Relaxed structures from a DFT study of Si at the coincidence interface of Ru(0001) with N-terminated wurtzite AlN(000-1)

They can include metastable forms and reference structures, such as a clean host or a free molecule. Learned potentials proposed many of the starting structures, and made any amorphous part.

A slab (Al36N36Ru84Si, net moment 1.7 μB), relaxed in r2SCAN with the first 30 atoms held:
157
Lattice="8.1129 4.684 0 -8.1129 4.684 0 0 0 36.14" pbc="T T F"
N 0.907 1.561 13.848
N -1.787 3.129 13.848
N 3.621 3.129 13.848
N -4.502 4.696 13.848
N 0.906 4.696 13.848
N 6.315 4.696 13.848
N -1.798 6.245 13.848
N 3.611 6.245 13.848
N 0.917 7.813 13.848
Al -2.706 1.585 14.47
Al 2.703 1.585 14.47
Al -5.38 3.128 14.47
Al 0.029 3.128 14.47
Al -2.706 4.672 14.47
Al 2.702 4.672 14.47
Al -0.001 6.269 14.47
Al -2.675 7.812 14.47
Al -0.002 9.356 14.47
Ru -3.597 3.128 16.94
Ru 1.811 3.128 16.94
Ru -0.893 7.812 16.94
Ru 0.455 0.797 16.967
Ru -0.9 3.12 16.967
Ru 4.509 3.12 16.967
Ru -4.939 5.469 16.967
Ru -2.249 5.481 16.967
Ru 0.47 5.468 16.967
Ru 3.16 5.481 16.967
Ru 5.879 5.468 16.967
Ru 1.804 7.804 16.967
Si 1.812 3.129 5.801
N 2.612 1.744 6.392
N 0.214 3.129 6.392
N 2.612 4.514 6.394
N -2.688 1.553 6.541
N -5.416 3.129 6.547
N -2.688 4.704 6.536
N -0.005 6.276 6.572
N -2.666 7.813 6.575
N -0.005 9.35 6.569
Al -1.808 3.132 6.865
Al -4.487 4.684 6.868
Al 6.335 4.667 6.931
Al -1.781 6.271 6.927
Al 3.621 6.255 6.869
Al 0.877 7.814 6.935
Al 0.819 1.41 7.142
Al 3.797 3.128 7.144
Al 0.819 4.847 7.143
N -1.75 3.127 8.839
N -4.523 4.727 8.839
N 3.592 6.214 8.838
N 6.317 4.692 8.942
N -1.795 6.25 8.943
N 0.914 7.813 8.943
N 0.915 1.576 8.982
N 3.605 3.128 8.984
N 0.915 4.681 8.983
Al -2.695 1.567 9.384
Al -5.4 3.129 9.388
Al -2.695 4.69 9.379
Al -0.001 3.128 9.509
Al 2.717 4.698 9.51
Al -5.396 6.243 9.51
Al -0.006 6.276 9.463
Al -2.666 7.812 9.464
Al -0.006 9.349 9.463
N -2.703 1.579 11.343
N -5.386 3.128 11.345
N -2.703 4.678 11.341
N 0.007 0.004 11.39
N 0.005 3.128 11.403
N 5.42 3.129 11.391
N 2.715 4.693 11.403
N -5.398 6.248 11.403
N 0.008 6.253 11.39
Al 0.905 1.558 11.938
Al -1.805 3.129 11.923
Al 3.626 3.129 11.938
Al -4.492 4.681 11.924
Al 0.904 4.699 11.938
Al 6.312 4.701 11.913
Al -1.801 6.24 11.912
Al 3.62 6.26 11.925
Al 0.922 7.813 11.913
Ru -0.892 1.567 19.045
Ru 1.835 1.571 19.042
Ru -4.957 3.888 19.042
Ru -2.259 3.928 19.042
Ru 0.452 3.888 19.043
Ru 3.149 3.928 19.042
Ru 5.861 3.888 19.043
Ru -3.596 6.251 19.045
Ru -0.869 6.255 19.042
Ru 1.812 6.251 19.045
Ru 4.539 6.255 19.042
Ru 0.445 8.612 19.042
Ru 0.465 0.794 21.161
Ru -3.597 3.128 21.162
Ru -0.903 3.129 21.161
Ru 1.812 3.128 21.162
Ru 4.506 3.129 21.161
Ru -4.946 5.462 21.161
Ru -2.239 5.478 21.161
Ru 0.463 5.462 21.161
Ru 3.17 5.478 21.161
Ru 5.871 5.462 21.161
Ru -0.893 7.812 21.162
Ru 1.802 7.813 21.161
Ru -0.893 1.566 23.307
Ru 1.813 1.567 23.308
Ru -4.951 3.907 23.307
Ru -2.247 3.91 23.308
Ru 0.458 3.907 23.307
Ru 3.162 3.91 23.308
Ru 5.867 3.907 23.307
Ru -3.598 6.25 23.307
Ru -0.892 6.251 23.308
Ru 1.811 6.25 23.306
Ru 4.517 6.251 23.308
Ru 0.458 8.594 23.308
Ru 0.459 0.785 25.447
Ru -3.597 3.129 25.447
Ru -0.891 3.128 25.447
Ru 1.811 3.129 25.447
Ru 4.517 3.128 25.447
Ru -4.95 5.471 25.447
Ru -2.246 5.469 25.447
Ru 0.459 5.471 25.447
Ru 3.163 5.469 25.447
Ru 5.867 5.471 25.447
Ru -0.893 7.813 25.447
Ru 1.813 7.812 25.447
Ru -0.891 1.569 27.58
Ru 1.814 1.568 27.581
Ru -4.947 3.91 27.581
Ru -2.243 3.911 27.581
Ru 0.462 3.91 27.581
Ru 3.166 3.911 27.581
Ru 5.871 3.91 27.581
Ru -3.595 6.253 27.58
Ru -0.89 6.252 27.581
Ru 1.814 6.253 27.58
Ru 4.518 6.252 27.581
Ru 0.462 8.595 27.581
Ru 0.463 0.789 29.626
Ru -3.595 3.13 29.626
Ru -0.891 3.13 29.626
Ru 1.814 3.13 29.626
Ru 4.518 3.13 29.626
Ru -4.946 5.471 29.626
Ru -2.241 5.472 29.626
Ru 0.462 5.471 29.626
Ru 3.167 5.472 29.626
Ru 5.871 5.471 29.626
Ru -0.89 7.814 29.626
Ru 1.814 7.814 29.626

A slab (Al36N36Ru83Si, net moment 5.8 μB), relaxed in r2SCAN with the first 30 atoms held:
156
Lattice="8.1129 4.684 0 -8.1129 4.684 0 0 0 36.14" pbc="T T F"
N 0.907 1.561 13.848
N -1.787 3.129 13.848
N 3.621 3.129 13.848
N -4.502 4.696 13.848
N 0.906 4.696 13.848
N 6.315 4.696 13.848
N -1.798 6.245 13.848
N 3.611 6.245 13.848
N 0.917 7.813 13.848
Al -2.706 1.585 14.47
Al 2.703 1.585 14.47
Al -5.38 3.128 14.47
Al 0.029 3.128 14.47
Al -2.706 4.672 14.47
Al 2.702 4.672 14.47
Al -0.001 6.269 14.47
Al -2.675 7.812 14.47
Al -0.002 9.356 14.47
Ru -3.597 3.128 16.94
Ru 1.811 3.128 16.94
Ru -0.893 7.812 16.94
Ru 0.455 0.797 16.967
Ru -0.9 3.12 16.967
Ru 4.509 3.12 16.967
Ru -4.939 5.469 16.967
Ru -2.249 5.481 16.967
Ru 0.47 5.468 16.967
Ru 3.16 5.481 16.967
Ru 5.879 5.468 16.967
Ru 1.804 7.804 16.967
N 0.009 0.006 6.502
N -2.696 4.69 6.501
N 2.713 4.69 6.502
N -2.696 1.567 6.647
N 2.713 1.567 6.647
N -5.4 3.129 6.648
N 0.009 3.128 6.648
N 5.417 3.129 6.647
N 0.009 6.251 6.647
Al 0.874 1.504 6.974
Al -1.83 3.191 6.974
Al 3.578 3.191 6.974
Al -4.426 4.69 6.974
Al 0.982 4.69 6.974
Al 6.391 4.69 6.974
Al -1.83 6.189 6.974
Al 3.578 6.189 6.974
Al 0.874 7.875 6.974
N 0.917 1.579 8.921
N -1.787 3.117 8.921
N 3.622 3.117 8.921
N -4.512 4.69 8.921
N 0.896 4.69 8.921
N 6.305 4.69 8.921
N -1.788 6.263 8.921
N 3.621 6.263 8.921
N 0.918 7.801 8.921
Al 0.008 0.005 9.43
Al -2.696 4.689 9.43
Al 2.713 4.689 9.43
Al -2.696 1.568 9.467
Al 2.713 1.568 9.466
Al -5.399 3.129 9.467
Al 0.009 3.128 9.467
Al 5.418 3.129 9.467
Al 0.008 6.252 9.467
N 0.008 0.004 11.364
N -2.697 1.569 11.383
N 2.712 1.569 11.383
N -5.398 3.129 11.383
N 0.011 3.128 11.383
N 5.419 3.129 11.383
N -2.697 4.688 11.364
N 2.712 4.688 11.364
N 0.008 6.253 11.383
Al 0.908 1.562 11.928
Al -1.792 3.131 11.928
Al 3.616 3.131 11.928
Al -4.498 4.693 11.928
Al 0.911 4.693 11.928
Al 6.319 4.693 11.928
Al -1.797 6.246 11.928
Al 3.612 6.246 11.928
Al 0.912 7.815 11.928
Ru -0.892 1.566 19.045
Ru 1.834 1.573 19.038
Ru -4.957 3.887 19.044
Ru -2.26 3.928 19.044
Ru 0.453 3.886 19.039
Ru 3.148 3.927 19.038
Ru 5.861 3.888 19.044
Ru -3.596 6.251 19.046
Ru -0.871 6.255 19.043
Ru 1.812 6.25 19.046
Ru 4.54 6.256 19.043
Ru 0.445 8.611 19.044
Ru 0.464 0.796 21.159
Ru -3.597 3.128 21.161
Ru -0.901 3.127 21.158
Ru 1.812 3.128 21.177
Ru 4.506 3.128 21.159
Ru -4.944 5.463 21.158
Ru -2.24 5.479 21.162
Ru 0.463 5.462 21.159
Ru 3.168 5.479 21.159
Ru 5.872 5.463 21.162
Ru -0.892 7.812 21.16
Ru 1.802 7.812 21.162
Ru -0.894 1.566 23.317
Ru 1.813 1.566 23.306
Ru -4.949 3.906 23.305
Ru -2.249 3.91 23.306
Ru 0.457 3.908 23.306
Ru 3.163 3.911 23.305
Ru 5.869 3.907 23.305
Ru -3.597 6.25 23.318
Ru -0.892 6.253 23.306
Ru 1.81 6.25 23.318
Ru 4.518 6.253 23.306
Ru 0.456 8.592 23.306
Ru 0.453 0.781 25.44
Ru -3.597 3.128 25.447
Ru -0.898 3.125 25.439
Ru 1.812 3.129 25.45
Ru 4.522 3.126 25.439
Ru -4.945 5.467 25.438
Ru 0.458 5.477 25.439
Ru 3.163 5.475 25.439
Ru -0.893 7.813 25.446
Ru -2.246 5.469 25.458
Ru 5.867 5.471 25.458
Ru 1.812 7.812 25.458
Ru 1.814 1.57 27.541
Ru 0.463 3.908 27.541
Ru 3.163 3.909 27.541
Ru -0.89 1.569 27.582
Ru -4.946 3.913 27.59
Ru -2.243 3.907 27.59
Ru 5.87 3.906 27.591
Ru 1.812 6.25 27.582
Ru -3.598 6.253 27.582
Ru -0.887 6.252 27.59
Ru 4.515 6.253 27.591
Ru 0.458 8.596 27.59
Ru 0.464 0.778 29.638
Ru -3.597 3.13 29.63
Ru -0.898 3.137 29.638
Si 1.813 3.129 29.611
Ru 4.522 3.136 29.638
Ru -4.954 5.465 29.637
Ru -2.249 5.475 29.634
Ru 0.452 5.468 29.638
Ru 3.174 5.472 29.638
Ru 5.874 5.473 29.634
Ru -0.891 7.812 29.63
Ru 1.812 7.806 29.634

A slab (Al36N36Ru83Si, net moment 1.7 μB), relaxed in r2SCAN with the first 30 atoms held:
156
Lattice="8.1129 4.684 0 -8.1129 4.684 0 0 0 36.14" pbc="T T F"
N 0.907 1.561 13.848
N -1.787 3.129 13.848
N 3.621 3.129 13.848
N -4.502 4.696 13.848
N 0.906 4.696 13.848
N 6.315 4.696 13.848
N -1.798 6.245 13.848
N 3.611 6.245 13.848
N 0.917 7.813 13.848
Al -2.706 1.585 14.47
Al 2.703 1.585 14.47
Al -5.38 3.128 14.47
Al 0.029 3.128 14.47
Al -2.706 4.672 14.47
Al 2.702 4.672 14.47
Al -0.001 6.269 14.47
Al -2.675 7.812 14.47
Al -0.002 9.356 14.47
Ru -3.597 3.128 16.94
Ru 1.811 3.128 16.94
Ru -0.893 7.812 16.94
Ru 0.455 0.797 16.967
Ru -0.9 3.12 16.967
Ru 4.509 3.12 16.967
Ru -4.939 5.469 16.967
Ru -2.249 5.481 16.967
Ru 0.47 5.468 16.967
Ru 3.16 5.481 16.967
Ru 5.879 5.468 16.967
Ru 1.804 7.804 16.967
Si 1.812 3.129 5.801
N 2.612 1.744 6.392
N 0.213 3.129 6.392
N 2.612 4.514 6.394
N -2.688 1.553 6.541
N -5.416 3.129 6.545
N -2.688 4.704 6.537
N -0.005 6.276 6.572
N -2.666 7.813 6.574
N -0.005 9.35 6.57
Al -1.807 3.132 6.865
Al -4.488 4.683 6.867
Al 6.335 4.666 6.931
Al -1.781 6.272 6.928
Al 3.62 6.256 6.869
Al 0.878 7.814 6.934
Al 0.819 1.41 7.142
Al 3.797 3.128 7.144
Al 0.819 4.847 7.143
N -1.75 3.127 8.839
N -4.522 4.727 8.839
N 3.592 6.214 8.838
N 6.317 4.693 8.942
N -1.795 6.25 8.943
N 0.914 7.812 8.943
N 0.915 1.576 8.982
N 3.605 3.129 8.983
N 0.915 4.681 8.983
Al -2.695 1.567 9.385
Al -5.4 3.129 9.387
Al -2.695 4.69 9.379
Al -0.001 3.128 9.509
Al 2.717 4.698 9.51
Al -5.396 6.243 9.51
Al -0.006 6.276 9.463
Al -2.666 7.812 9.463
Al -0.006 9.349 9.463
N -2.703 1.579 11.343
N -5.386 3.128 11.344
N -2.703 4.678 11.341
N 0.007 0.004 11.39
N 0.005 3.129 11.403
N 5.42 3.129 11.39
N 2.715 4.693 11.403
N -5.398 6.248 11.403
N 0.007 6.253 11.39
Al 0.905 1.558 11.938
Al -1.805 3.129 11.923
Al 3.626 3.129 11.937
Al -4.493 4.681 11.924
Al 0.904 4.699 11.937
Al 6.312 4.701 11.913
Al -1.801 6.24 11.912
Al 3.62 6.26 11.924
Al 0.922 7.813 11.913
Ru -0.892 1.567 19.046
Ru 1.835 1.573 19.038
Ru -4.957 3.887 19.043
Ru -2.26 3.928 19.044
Ru 0.454 3.887 19.039
Ru 3.147 3.927 19.038
Ru 5.861 3.888 19.044
Ru -3.596 6.251 19.046
Ru -0.87 6.255 19.043
Ru 1.812 6.251 19.046
Ru 4.54 6.255 19.043
Ru 0.445 8.611 19.043
Ru 0.466 0.795 21.159
Ru -3.597 3.129 21.159
Ru -0.9 3.129 21.158
Ru 1.812 3.129 21.175
Ru 4.506 3.13 21.159
Ru -4.946 5.463 21.159
Ru -2.24 5.479 21.164
Ru 0.464 5.462 21.159
Ru 3.169 5.477 21.159
Ru 5.873 5.463 21.164
Ru -0.892 7.812 21.159
Ru 1.803 7.812 21.163
Ru -0.892 1.567 23.319
Ru 1.813 1.567 23.305
Ru -4.949 3.906 23.304
Ru -2.249 3.909 23.304
Ru 0.457 3.908 23.305
Ru 3.162 3.91 23.305
Ru 5.869 3.907 23.305
Ru 1.811 6.249 23.32
Ru -3.598 6.252 23.32
Ru -0.892 6.253 23.305
Ru 4.518 6.253 23.305
Ru 0.456 8.593 23.304
Ru 0.47 0.789 25.444
Ru -3.597 3.129 25.438
Ru -0.883 3.136 25.444
Ru 4.508 3.136 25.445
Ru -4.961 5.475 25.443
Ru 0.456 5.46 25.444
Ru 3.166 5.457 25.444
Ru 5.87 5.473 25.45
Ru -0.893 7.813 25.437
Ru 1.812 3.129 25.45
Ru -2.247 5.47 25.45
Ru 1.812 7.811 25.45
Ru -0.875 1.577 27.57
Ru 1.815 1.61 27.588
Ru -4.946 3.9 27.574
Ru -2.252 3.915 27.574
Ru 0.498 3.89 27.587
Ru 3.128 3.889 27.589
Ru 5.882 3.915 27.574
Ru 1.814 6.236 27.569
Ru -3.609 6.261 27.569
Ru -0.898 6.259 27.574
Ru 4.527 6.26 27.574
Ru 0.46 8.584 27.574
Ru 0.461 0.745 29.601
Ru -3.596 3.13 29.612
Ru -0.928 3.15 29.601
Ru 4.555 3.151 29.601
Ru -4.947 5.432 29.601
Ru -2.253 5.478 29.621
Ru 0.427 5.491 29.601
Ru 3.203 5.493 29.602
Ru 5.882 5.479 29.622
Ru -0.89 7.814 29.612
Ru 1.814 7.801 29.621
